Relaxed surfaces of La2Sr3Pb3 (P63/mcm)

Miller indices refer to the conventional cell with roughly a = 9.6 Å, c = 7.5 Å. A slab's termination, or an adsorbate's site, needn't be the most stable one. Unless it was free, the lattice is the bulk crystal's, which may come from another functional.

A (10-12) slab with H added as an adsorbate (HLa12Pb18Sr18), relaxed in r2SCAN with the first 26 atoms held:
49
Lattice="9.6724 0 0 0 18.3661 0 0 0 25.178" pbc="T T F"
Pb 7.961 2.379 6.905
Pb 6.548 11.562 6.905
Sr 1.401 1.247 7.191
Sr 3.435 10.43 7.191
La 9.646 5.073 7.442
La 4.863 14.256 7.442
Pb 0.978 8.297 8.017
Sr 7.264 8.447 7.955
Pb 3.858 17.48 8.017
Sr 7.244 17.63 7.955
La 5.093 2.297 8.472
La 9.416 11.48 8.472
Sr 3.619 6.575 9.126
Sr 1.218 15.758 9.126
Pb 6.803 5.296 9.25
Pb 7.706 14.479 9.25
Pb 2.1 3.695 9.673
Pb 2.736 12.878 9.673
Sr 8.607 2.626 10.361
Sr 5.901 11.809 10.361
La 9.507 6.713 10.801
La 5.001 15.896 10.801
Sr 2.662 0.771 11.339
Pb 6.022 0.771 11.339
Sr 2.174 9.954 11.339
Pb 8.487 9.954 11.339
La 4.923 4.002 11.909
La 9.507 13.205 11.876
Sr 8.571 17.192 12.216
Sr 5.87 8.138 12.339
Pb 2.711 6.999 13.035
Pb 2.081 16.207 12.97
Pb 7.652 5.42 13.308
Sr 3.654 13.328 13.56
Pb 6.851 14.734 13.66
Sr 1.115 4.148 13.867
La 9.39 8.41 14.189
La 4.933 17.691 14.187
Pb 1.004 11.592 14.638
Sr 7.3 2.201 14.66
Pb 3.873 2.432 14.728
Sr 7.293 11.481 14.811
H 9.629 2.43 15.131
La 4.919 5.66 15.225
La 0.149 14.764 15.265
Sr 1.178 0.439 15.427
Sr 3.44 9.471 15.495
Pb 7.777 17.226 15.707
Pb 6.557 8.365 15.808

A (10-12) slab with H added as an adsorbate (HLa12Pb18Sr18), relaxed in r2SCAN with the first 26 atoms held:
49
Lattice="9.6724 0 0 0 18.3661 0 0 0 25.178" pbc="T T F"
Pb 7.961 2.379 6.905
Pb 6.548 11.562 6.905
Sr 1.401 1.247 7.191
Sr 3.435 10.43 7.191
La 9.646 5.073 7.442
La 4.863 14.256 7.442
Pb 0.978 8.297 8.017
Sr 7.264 8.447 7.955
Pb 3.858 17.48 8.017
Sr 7.244 17.63 7.955
La 5.093 2.297 8.472
La 9.416 11.48 8.472
Sr 3.619 6.575 9.126
Sr 1.218 15.758 9.126
Pb 6.803 5.296 9.25
Pb 7.706 14.479 9.25
Pb 2.1 3.695 9.673
Pb 2.736 12.878 9.673
Sr 8.607 2.626 10.361
Sr 5.901 11.809 10.361
La 9.507 6.713 10.801
La 5.001 15.896 10.801
Sr 2.662 0.771 11.339
Pb 6.022 0.771 11.339
Sr 2.174 9.954 11.339
Pb 8.487 9.954 11.339
La 9.558 13.223 11.849
La 5.033 4.043 11.913
Sr 5.952 8.025 12.257
Sr 8.606 17.321 12.375
Pb 2.783 6.887 12.614
Pb 2.094 16.207 13.035
Sr 1.127 4.046 13.426
Pb 6.822 14.542 13.373
Sr 3.654 13.332 13.59
Pb 7.64 5.543 13.735
La 5.097 17.639 14.198
La 0.208 8.135 14.492
Sr 7.391 11.206 14.49
Pb 3.779 2.463 14.673
Pb 1.059 11.523 14.65
Sr 7.134 2.38 15.012
La 9.577 14.813 15.234
La 4.218 5.796 15.304
Sr 1.37 0.294 15.51
Sr 3.586 9.461 15.528
Pb 6.722 7.959 15.692
Pb 7.938 17.539 15.814
H 2.307 7.391 15.898

A (10-12) slab with N added as an adsorbate (La12NPb18Sr18), relaxed in r2SCAN with the first 26 atoms held:
49
Lattice="9.6724 0 0 0 18.3661 0 0 0 25.178" pbc="T T F"
Pb 7.961 2.379 6.905
Pb 6.548 11.562 6.905
Sr 1.401 1.247 7.191
Sr 3.435 10.43 7.191
La 9.646 5.073 7.442
La 4.863 14.256 7.442
Pb 0.978 8.297 8.017
Sr 7.264 8.447 7.955
Pb 3.858 17.48 8.017
Sr 7.244 17.63 7.955
La 5.093 2.297 8.472
La 9.416 11.48 8.472
Sr 3.619 6.575 9.126
Sr 1.218 15.758 9.126
Pb 6.803 5.296 9.25
Pb 7.706 14.479 9.25
Pb 2.1 3.695 9.673
Pb 2.736 12.878 9.673
Sr 8.607 2.626 10.361
Sr 5.901 11.809 10.361
La 9.507 6.713 10.801
La 5.001 15.896 10.801
Sr 2.662 0.771 11.339
Pb 6.022 0.771 11.339
Sr 2.174 9.954 11.339
Pb 8.487 9.954 11.339
La 4.891 4.012 11.869
La 9.479 13.255 12.024
Sr 8.545 17.189 12.337
Sr 5.904 8.122 12.383
Pb 2.017 15.946 12.409
Pb 2.737 7.018 13.025
Pb 7.652 5.311 13.346
Sr 3.693 13.18 13.379
Sr 1.123 4.186 13.661
Pb 6.755 14.692 13.714
La 9.407 8.482 14.193
Sr 6.936 1.879 14.496
Pb 1.089 11.57 14.636
Pb 3.66 2.399 14.694
La 4.28 17.135 14.757
La 4.924 5.628 15.234
Sr 7.422 11.627 15.161
La 0.946 15.182 15.499
Sr 3.448 9.439 15.57
Pb 7.741 17.039 15.745
Pb 6.559 8.381 15.816
N 2.459 16.677 15.895
Sr 1.245 0.396 16.066
